Relaxed point defects in La3Bi2Ga3O12 (Ia-3d)

Each is one defect in a periodic cell, named by the atoms that it adds and removes. Nearby atoms may have rearranged, and its site needn't be the most stable one. Unless it was free, the lattice is the bulk crystal's, which may come from another functional.

One Ga vacancy (Bi8Ga11La12O48, net moment 0.8 μB), relaxed in r2SCAN:
79
Lattice="6.6385 6.6385 -6.6385 6.6385 6.6385 6.6385 6.6385 -6.6385 6.6385" pbc="T T T"
O 7.77 4.028 -3.765
Bi 9.913 3.316 -3.279
La 8.422 6.612 -3.323
O 9.999 5.225 -2.328
O 6.219 5.821 -2.138
La 6.632 3.317 -1.654
O 9.121 2.777 -1.167
O 10.822 9.521 -1.161
O 4.103 3.778 -1.108
O 8.859 7.099 -0.716
O 12.587 4.672 -0.385
Ga 10.008 1.616 -0.024
La 9.936 4.945 -0.03
Bi 6.674 6.659 -0.012
Ga 10.053 8.303 0.004
La 3.343 1.644 0.055
O 5.832 2.14 0.438
O 7.429 4.486 0.424
O 12.517 11.082 0.43
O 11.324 7.05 0.719
O 2.145 -0.503 0.774
O 8.855 0.427 0.798
O 10.832 2.876 1.097
Ga 6.61 3.318 1.648
La 13.287 3.249 1.691
Ga 13.213 9.902 1.694
O 6.59 -0.96 1.91
O 13.682 5.912 1.979
O 12.831 0.777 2.151
O 3.36 1.374 2.346
O 10.4 -1.198 2.525
O 9.527 5.48 2.497
O 7.774 2.516 2.875
O 5.448 4.113 2.879
O 12.011 9.164 2.902
Ga 14.943 6.692 3.231
La 8.184 -0.024 3.286
Ga 11.62 -0.03 3.332
Bi 9.945 3.279 3.296
Bi 16.546 3.29 3.306
Ga 8.283 6.621 3.32
Bi 9.925 -3.306 3.363
La 11.584 6.639 3.372
O 12.122 4.154 3.732
O 7.785 -2.484 3.816
O 14.41 2.52 3.767
O 10.38 1.128 4.142
O 16.105 5.538 4.103
O 9.512 7.764 4.131
O 13.68 7.494 4.288
O 7.068 5.805 4.486
O 6.542 0.854 4.825
Ga 6.638 -3.266 5.018
La 6.627 3.292 4.971
Ga 13.267 3.329 4.98
O 9.158 3.7 5.472
O 11.141 6.171 5.845
O 17.795 7.005 5.818
O 8.696 -0.436 6.023
O 7.389 -4.448 6.248
O 12.453 2.171 6.204
O 14.143 4.445 6.162
La 10.007 1.666 6.633
Ga 9.975 4.951 6.629
Bi 13.352 6.602 6.629
Ga 9.964 -1.657 6.711
Bi 6.694 0.016 6.666
La 16.584 4.959 6.654
Bi 6.662 6.599 6.658
O 7.372 2.001 7.183
O 11.176 -0.424 7.401
O 15.878 2.855 7.829
O 10.761 3.744 7.82
O 9.113 -2.811 7.872
La 13.263 3.371 8.316
O 13.674 0.789 8.82
O 9.577 1.111 9.04
La 11.608 -0.018 9.967
O 12.08 2.576 10.474
